Relaxed structures: amorphous Si56Zr23B21 oxynitride with 40% N

A learned potential made each cell by melting and quenching, and DFT then relaxed it at 0 K.

A cell of the glass, with its volume free (B8N24O36Si21Zr9), relaxed in r2SCAN+rVV10:
98
Lattice="10.6599 0 0 0 10.6599 0 0 0 10.6599" pbc="T T T"
O 10.406 3.787 0.041
B 7.699 4.004 0.238
O 10.558 9.073 0.163
O 2.227 7.832 0.361
Si 10.452 10.615 0.747
Si 3.278 6.721 0.861
N 2.276 2.601 1.07
O 1.341 0.265 1.174
Zr 0.489 7.235 1.319
Si 5.691 8.912 1.342
N 7.053 4.247 1.486
B 1.432 1.582 1.631
O 4.516 7.611 1.608
Zr 0.679 3.941 1.73
N 2.225 5.75 1.819
N 7.21 8.217 1.756
O 9.997 5.588 1.905
Zr 8.029 6.161 1.898
O 6.236 1.524 2.043
N 9.332 10.563 2.095
N 0.374 2.052 2.496
Si 7.011 2.961 2.568
O 9.503 7.906 2.633
Si 8.403 9.149 2.593
N 5.133 9.978 2.57
B 5.231 0.736 2.773
O 8.524 2.462 2.853
Si 9.652 1.328 3.131
Si 2.124 6.044 3.516
O 0.983 7.23 3.469
N 4.484 1.491 3.785
O 7.764 5.852 3.846
Zr 3.965 8.709 3.901
N 6.353 3.522 4.022
O 1.459 4.562 3.968
O 2.639 10.187 3.971
N 3.429 6.664 4.333
N 8.081 9.433 4.252
Si 3.093 0.946 4.621
O 1.97 2.09 4.675
N 9.727 0.99 4.832
Si 5.657 2.233 4.847
Zr 9.926 7.248 4.835
Si 6.94 4.882 4.905
O 6.671 0.969 4.951
Si 1.395 3.491 5.261
Si 6.79 10.04 5.325
O 9.936 5.428 5.35
Si 9.242 10.139 5.395
N 5.229 9.3 5.508
O 5.733 5.691 5.553
O 10.646 9.307 5.732
N 10.513 3.121 5.922
B 9.825 1.851 6.024
O 7.867 4.235 6.101
Zr 3.83 5.705 6.142
O 0.853 7.062 6.208
O 8.55 7.668 6.211
O 2.712 8.893 6.24
N 3.529 0.706 6.311
N 5.146 2.708 6.388
Si 9.444 4.357 6.427
N 2.419 4.1 6.461
N 8.009 10.222 6.584
Si 1.19 8.531 6.689
Si 4.024 9.779 6.688
B 4.115 1.843 6.93
N 9.211 1.618 7.322
B 8.1 0.708 7.496
B 4.856 3.531 7.6
B 2.405 3.3 7.686
Si 8.073 8.082 7.69
O 3.481 6.76 7.798
O 6.592 8.62 7.964
N 3.728 2.632 8.084
O 9.602 4.579 8.101
N 5.087 4.779 8.122
O 1.001 8.824 8.276
O 4.327 9.613 8.259
O 8.065 6.606 8.388
O 7.119 0.862 8.455
O 9.137 8.914 8.617
N 1.503 3.086 8.739
Si 4.445 6.08 8.918
Zr 10.22 2.581 9.118
Si 5.509 8.869 9.118
Si 9.17 5.786 9.203
Si 10.482 8.358 9.311
O 5.202 7.331 9.628
N 10.372 6.761 9.889
Zr 3.241 3.247 10.129
O 9.993 0.885 10.192
Zr 6.519 1.184 10.296
O 4.949 2.227 10.346
O 7.888 2.821 10.26
O 3.683 5.546 10.346
O 8.206 5.232 10.424
N 5.828 9.748 10.52

A cell of the glass, with its volume free (B8N24O36Si21Zr9), relaxed in r2SCAN+rVV10:
98
Lattice="10.4967 0 0 0 10.4967 0 0 0 10.4967" pbc="T T T"
Si 7.262 3.547 0.035
O 5.291 7.742 0.016
O 8.14 5.127 0.131
N 2.305 4.169 0.241
Si 5.271 0.805 0.273
N 6.267 2.119 0.625
N 0.346 6.312 0.593
O 2.929 6.817 0.623
O 1.276 0.834 0.702
B 7.346 9.794 0.704
B 0.399 7.803 0.959
O 7.924 8.52 0.967
Si 1.88 5.616 1.075
O 8.436 2.857 1.173
O 4.781 0.231 1.699
Zr 2.33 2.187 1.7
Si 7.416 1.747 1.842
N 7.756 0.023 1.909
O 6.195 4.937 1.988
O 0.651 2.927 2.349
O 0.626 8.086 2.258
B 8.033 9.043 2.305
O 3.873 3.167 2.582
N 2.345 5.629 2.766
Zr 7.664 5.953 2.821
O 3.44 8.784 2.751
O 9.309 4.846 2.934
Zr 4.504 4.929 3.042
Si 3.955 10.294 2.96
O 2.628 0.76 3.215
O 6.992 2.385 3.304
N 8.086 8.088 3.352
Si 10.225 3.608 3.477
Zr 1.989 7.773 3.648
O 5.457 6.69 3.764
B 2.141 4.887 4.03
N 4.7 0.096 4.453
N 9.375 2.5 4.542
N 0.945 4.264 4.532
Si 7.683 1.964 4.704
O 7.403 5.313 4.721
O 3.261 5.023 4.864
B 5.971 10.159 4.913
O 7.05 0.505 4.961
Si 7.941 8.531 5.006
O 1.457 9.473 4.95
Si 5.156 7.485 5.149
N 0.78 6.881 5.289
O 3.524 7.736 5.255
N 6.254 8.804 5.297
O 9.103 9.614 5.311
Zr 2.916 0.305 5.431
Si 0.552 5.299 5.817
Si 8.026 5.655 6.134
Zr 0.104 8.617 6.146
Si 9.316 2.963 6.195
O 9.485 4.73 6.222
N 7.63 2.661 6.291
N 8.434 7.322 6.268
O 2.228 1.879 6.41
O 5.232 6.513 6.465
Zr 3.016 6.314 6.832
O 1.446 5.101 7.138
O 3.487 9.849 7.102
N 10.217 2.348 7.476
O 7.323 5.266 7.511
Si 1.32 1.794 7.725
Si 7.092 2.021 7.806
O 4.073 4.685 7.829
O 7.756 0.496 7.869
N 1.476 8.091 7.88
O 5.494 2.072 8.025
Si 8.304 7.73 8.015
N 9.354 9.133 8.151
Si 2.473 9.477 8.29
B 8.849 0.005 8.533
N 1.375 0.262 8.525
Zr 5.743 5.95 8.468
O 3.84 6.992 8.628
N 6.792 7.848 8.696
O 1.985 2.86 8.818
N 9.507 6.712 8.835
Si 0.089 8.056 8.931
N 7.889 2.956 9
Si 9.501 2.529 9.12
Zr 4.227 3.187 9.117
N 9.534 0.8 9.574
N 10.417 3.898 9.73
B 6.173 8.566 9.748
O 3.199 9.195 9.745
B 1.359 3.72 9.767
O 5.797 4.353 9.846
Si 0.506 0.045 10.076
Si 9.669 5.469 10.083
Si 3.731 7.711 10.083
O 3.873 1.434 10.184
N 6.328 9.971 10.207
N 0.361 8.819 10.418

A cell of the glass, with its volume free (B8N24O36Si22Zr8), relaxed in r2SCAN+rVV10:
98
Lattice="10.7406 0 0 0 10.7406 0 0 0 10.7406" pbc="T T T"
Zr 1.711 5.72 0.365
O 2.406 8.376 0.426
N 10.629 7.558 0.701
N 8.344 3.891 0.758
O 5.291 8.445 0.822
N 0.762 10.551 0.867
Si 8.262 0.381 0.99
Si 1.005 8.875 1.222
O 4.391 1.846 1.321
Si 2.874 2.508 1.336
O 3.04 4.161 1.315
N 9.565 1.527 1.388
N 7.104 1.475 1.541
O 6.386 6.187 1.529
O 8.117 9.621 1.518
Si 8.322 2.679 1.928
Si 0.287 0.965 2.113
Si 5.721 7.528 2.103
Si 5.653 1.613 2.32
N 1.582 2.036 2.321
O 1.633 6.063 2.301
O 4.293 6.999 2.809
Zr 10.396 7.042 2.855
N 1.036 8.699 2.891
B 7.893 9.097 2.939
O 8.758 7.981 3.12
N 6.392 8.642 3.216
O 5.185 0.388 3.251
O 5.949 2.902 3.261
Zr 3.227 5.113 3.357
O 10.027 5.146 3.386
O 8.547 2.852 3.498
O 3.492 2.936 3.723
N 0.088 0.598 3.814
O 8.176 10.214 3.841
B 3.604 7.658 3.859
O 3.761 9.054 3.887
Si 5.33 9.72 3.986
Zr 1.607 2.234 4.461
Si 4.935 3.217 4.486
O 1.728 4.389 4.472
Zr 1.675 9.715 4.53
Si 9.403 0.05 4.678
Si 0.144 4.775 4.699
O 4.831 4.798 4.67
N 2.864 6.865 4.692
Si 8.931 2.823 5.057
N 10.525 3.264 5.33
N 2.729 0.692 5.379
O 0.277 6.297 5.356
O 10.195 9.557 5.445
N 8.706 1.238 5.727
O 5.083 2.151 5.686
N 5.327 10.084 5.706
O 7.898 3.853 5.813
Si 1.73 6.91 5.942
Si 4.274 0.773 6.174
N 1.403 8.537 6.275
B 5.683 8.961 6.437
B 0.184 9.227 6.563
B 8.013 1.059 6.975
N 6.037 7.837 6.959
O 2.096 5.936 7.179
Si 7.791 3.727 7.421
O 4.639 5.527 7.615
O 7.952 10.556 7.571
O 7.409 2.135 7.667
O 4.379 0.909 7.788
O 10.645 9.782 7.761
Si 5.94 6.447 7.86
N 7.246 5.312 8.041
Si 3.149 5.247 8.211
N 2.852 3.563 8.429
N 9.171 4.051 8.393
B 8.614 5.345 8.627
B 0.772 9.144 8.631
O 0.441 7.814 8.925
Si 7.888 10.017 9.091
N 0.386 1.681 9.23
Zr 4.381 2.301 9.275
N 1.812 9.857 9.29
Si 1.587 2.962 9.411
O 3.946 8.751 9.362
O 5.95 6.961 9.48
O 8.815 8.758 9.479
O 6.362 9.626 9.457
O 9.042 6.247 9.576
O 3.018 6.006 9.652
Si 9.873 7.618 9.914
N 5.643 3.64 9.952
Si 5.409 8.437 9.974
B 2.755 8.955 9.962
O 8.343 0.48 10.084
Si 1.316 0.555 10.119
Zr 9.712 3.011 10.116
N 0.695 4.133 10.318
N 2.544 1.849 10.458
Zr 6.818 5.023 10.639

A cell of the glass, with its volume free (B8N24O36Si21Zr9), relaxed in r2SCAN+rVV10:
98
Lattice="10.8701 0 0 0 10.8701 0 0 0 10.8701" pbc="T T T"
Si 10.73 5.227 0.066
O 9.589 10.429 0.097
Zr 0.593 0.174 0.208
B 8.811 6.922 0.43
O 5.92 7.931 0.449
O 4.166 10.168 0.376
N 9.476 2.965 0.926
N 9.306 5.808 0.923
O 6.682 4.267 1.345
N 0.889 4.519 1.274
N 4.437 5.93 1.351
O 0.887 1.629 1.619
Si 0.098 3.021 1.858
O 2.307 6.916 1.988
Zr 5.192 10.088 2.031
Si 5.712 5.219 2.189
B 3.672 6.93 2.157
Zr 8.424 4.2 2.295
O 5.72 1.135 2.43
Si 1.628 5.506 2.449
O 6.602 6.433 2.834
N 4.256 7.839 3.098
N 6.679 9.109 3.234
O 2.697 4.643 3.286
N 10.36 3.425 3.46
O 5.277 4.425 3.508
N 3.858 10.661 3.461
O 0.615 6.023 3.603
O 8.904 5.662 3.748
Si 5.906 7.677 3.657
Si 4.777 1.212 3.763
O 3.701 2.432 3.983
O 9.223 9.179 3.984
O 0.973 9.479 4
O 8.055 0.639 4.11
Si 3.874 4.017 4.16
Si 10.376 5.036 4.207
Si 7.781 9.894 4.233
Zr 2.885 9.137 4.303
O 7.845 3.532 4.592
Si 10.509 9.543 4.905
Zr 9.132 2.022 5.061
N 5.558 1.205 5.28
N 5.937 7.252 5.385
O 10.257 0.17 5.542
N 3.993 4.722 5.733
Zr 8.098 5.327 5.76
N 10.131 5.151 5.854
N 7.14 9.662 5.875
B 7.073 8.178 6.134
O 10.519 8.475 6.126
O 3.313 10.74 6.054
N 2.706 8.325 6.23
Si 4.93 6.122 6.278
Si 6.664 0.4 6.437
Si 4.337 1.095 6.469
N 8.085 7.393 6.713
O 3.3 2.311 6.795
O 10.501 2.381 6.791
N 7.979 1.419 6.95
Si 3.226 3.917 7.068
O 6.099 5.331 7.2
Si 2.62 9.76 7.186
B 2.734 7.415 7.312
O 8.456 4.049 7.423
O 1.757 4.416 7.396
O 3.885 6.62 7.441
Si 9.53 8.089 7.361
O 1.173 10.385 7.413
Zr 10.659 4.192 7.589
Zr 10.408 0.478 7.731
N 5.442 0.587 7.66
Si 7.903 2.669 8.13
O 10.321 6.836 8.183
N 9.378 9.486 8.379
N 1.823 7.583 8.469
N 4.13 3.994 8.588
Si 5.727 4.664 8.659
N 3.487 9.648 8.652
O 6.589 3.318 8.899
B 0.619 6.985 8.936
B 4.07 2.845 9.312
O 0.51 1.105 9.417
O 8.84 2.193 9.402
Zr 5.016 10.725 9.55
N 10.284 4.125 9.726
Si 2.607 8.583 9.674
O 5.755 5.82 9.781
Si 8.689 9.585 9.918
O 4.068 1.794 9.971
N 6.946 9.846 10.083
O 0.589 6.512 10.232
B 9.527 3.07 10.32
O 3.605 7.5 10.346
N 8.321 8.01 10.686
B 6.962 8.559 10.705
O 1.571 9.331 10.664
Si 4.904 6.745 10.818

A cell of the glass, with its volume free (B8N24O36Si21Zr9), relaxed in r2SCAN+rVV10:
98
Lattice="10.5819 0 0 0 10.5819 0 0 0 10.5819" pbc="T T T"
N 1.218 3.125 0.033
O 6.325 7.362 0.041
O 1.943 6.2 0.116
Zr 2.928 4.362 0.169
Si 6.197 8.959 0.393
N 9.635 7.078 0.713
O 6.555 4.168 0.923
O 7.724 9.368 0.889
Zr 5.053 1.159 0.98
O 0.874 10.051 0.987
Zr 1.129 8.108 1.224
B 9.765 5.917 1.316
Si 10.432 0.646 1.393
O 7.154 1.386 1.412
B 1.491 2.715 1.369
O 3.403 0.333 1.64
N 4.238 5.393 1.796
N 3.092 8.032 1.812
O 2.644 3.214 1.865
N 5.453 9.386 1.869
N 10.183 4.903 2.119
N 0.5 2.021 2.208
Si 5.597 4.488 2.211
Si 3.811 9.469 2.29
N 9.299 0.088 2.659
O 5.064 2.861 2.674
Si 3.377 6.551 2.651
Si 8.028 1.337 2.827
O 1.737 6.104 2.82
Si 10.201 3.281 2.922
B 0.781 5.159 3.025
Zr 7.199 9.333 3.02
O 0.514 8.561 3.071
O 8.691 2.757 3.286
O 6.518 5.061 3.396
O 7.036 0.563 3.837
Si 10.057 9.527 3.762
O 3.75 9.576 3.91
N 0.683 4.098 3.984
O 8.826 8.422 4.147
O 3.969 6.951 4.2
Si 4.539 2.783 4.277
O 6.132 8.449 4.416
O 3.436 3.976 4.562
Si 4.567 8.451 4.709
O 3.863 1.441 4.89
O 5.901 2.984 5.06
O 10.486 10.223 5.133
Si 1.893 3.972 5.187
Zr 6.862 4.671 5.368
O 7.612 6.504 5.733
Si 8.738 7.628 5.658
O 1.763 7.714 5.819
B 0.935 6.645 5.885
O 1.779 2.569 6
N 10.094 6.684 6.023
O 2.05 10.521 6.031
Si 2.834 1.33 6.139
N 1.693 5.371 6.068
B 0.779 10.072 6.204
O 4.257 8.536 6.292
Zr 3.356 6.505 6.507
O 5.256 5.415 6.612
O 8.346 8.908 6.579
N 8.182 3.792 6.778
Zr 9.516 5.288 7.528
N 0.22 9.666 7.465
O 5.194 3.299 7.574
Si 9.107 9.865 7.629
B 5.47 4.645 7.748
N 3.484 1.264 7.786
N 8.471 0.817 7.852
Si 8.362 2.537 7.936
O 5.891 7.74 8.2
Zr 4.313 9.007 8.324
N 3.104 7.161 8.417
B 2.316 0.61 8.5
Si 4.02 2.73 8.537
O 9.87 3.129 8.532
O 0.604 5.608 8.578
B 1.055 9.226 8.581
O 1.215 1.384 8.666
O 3.018 3.993 8.717
N 2.352 9.805 8.797
N 8.41 6.561 8.856
N 6.002 5.084 9.005
Si 6.684 6.691 9.137
Si 1.637 6.702 9.153
O 8.802 9.192 9.173
N 7.364 2.56 9.34
N 0.568 8.093 9.417
Si 0.206 2.251 9.6
Si 9.431 7.684 9.668
Zr 7.873 0.558 9.942
N 5.618 10.179 9.9
Si 6.266 3.644 9.986
N 4.713 2.726 10.163
N 9.75 1.222 10.538

A cell of the glass, with its volume free (B8N24O36Si22Zr8), relaxed in r2SCAN+rVV10:
98
Lattice="10.754 0 0 0 10.754 0 0 0 10.754" pbc="T T T"
B 1.935 1.719 0.009
O 7.261 9.167 0.185
N 7.302 1.174 0.251
O 2.474 2.996 0.472
Si 6.392 10.538 0.533
O 4.677 8.005 0.578
O 9.434 5.244 0.663
Zr 0.286 6.68 0.719
O 4.634 2.145 0.797
B 3.766 3.182 0.907
Si 7.423 2.704 0.998
Zr 0.118 3.588 1.034
Zr 6.432 7.458 1.13
O 9.079 2.639 1.202
O 4.169 4.406 1.394
O 2.244 9.156 1.513
O 10.664 8.125 1.994
O 5.965 10.511 2.137
O 0.914 2.259 2.296
O 0.794 5.178 2.283
N 6.508 3.152 2.419
Si 5.382 4.494 2.495
O 6.115 5.931 2.522
Si 1.3 8.591 2.705
N 7.265 8.33 2.812
Si 6.775 9.875 3.408
N 1.863 7.188 3.501
Si 1.239 2.329 3.824
O 1.179 9.805 3.777
Si 1.173 5.512 3.882
O 7.706 0.346 3.988
Si 6.016 2.72 4.039
N 4.806 4.028 4.04
O 8.814 4.704 4.08
O 2.62 1.618 4.287
O 4.479 7.246 4.318
O 1.141 3.837 4.401
Zr 6.459 7.377 4.395
O 0.061 1.399 4.54
O 5.184 1.444 4.639
B 9.311 5.863 4.686
O 10.642 6.075 4.753
Si 2.969 7.287 4.751
O 6.108 9.293 4.796
O 9.507 9.88 4.802
Si 0.241 10.481 4.882
B 8.445 3.787 5.008
B 8.556 0.134 5.08
N 7.235 3.056 5.146
O 2.638 5.573 5.07
N 8.356 6.744 5.323
Si 3.767 1.557 5.441
Si 3.929 4.476 5.406
O 9.231 3.44 6.146
N 2.581 8.309 6.086
N 8.677 0.869 6.279
N 3.633 3.05 6.342
B 8.924 7.4 6.348
O 3.587 0.252 6.416
O 4.771 5.482 6.373
N 0.912 10.691 6.411
Si 7.907 2.314 6.55
Zr 0.014 1.921 6.739
Si 2.371 9.955 6.732
N 9.558 7.857 7.403
Si 2.495 7.699 7.681
O 7.094 2.604 7.9
Si 4.557 5.586 7.991
N 6.555 8.376 7.961
N 1.602 2.491 8.126
Si 3.213 3.068 8.077
N 1.283 6.561 8.089
B 5.342 7.975 8.086
N 4.142 7.249 8.24
O 2.454 9.265 8.321
Si 10.28 6.634 8.39
N 9.901 2.139 8.515
N 3.222 4.742 8.612
O 5.893 4.918 8.559
N 9.23 5.364 8.648
N 4.636 2.448 8.99
Si 6.193 3.369 9.03
B 0.506 2.28 9.056
Zr 8.222 8.415 9.183
Si 2.002 5.65 9.406
O 9.199 10.109 9.399
O 10.191 7.525 9.855
Si 8.386 5.198 10.076
Zr 9.265 1.096 10.156
Si 4.312 1.208 10.194
O 0.894 4.825 10.234
N 5.046 10.459 10.281
N 2.717 0.652 10.365
N 7.243 3.815 10.389
O 7.529 6.625 10.361
N 0.533 1.902 10.464
O 2.197 6.898 10.507
Zr 3.277 9.237 10.596
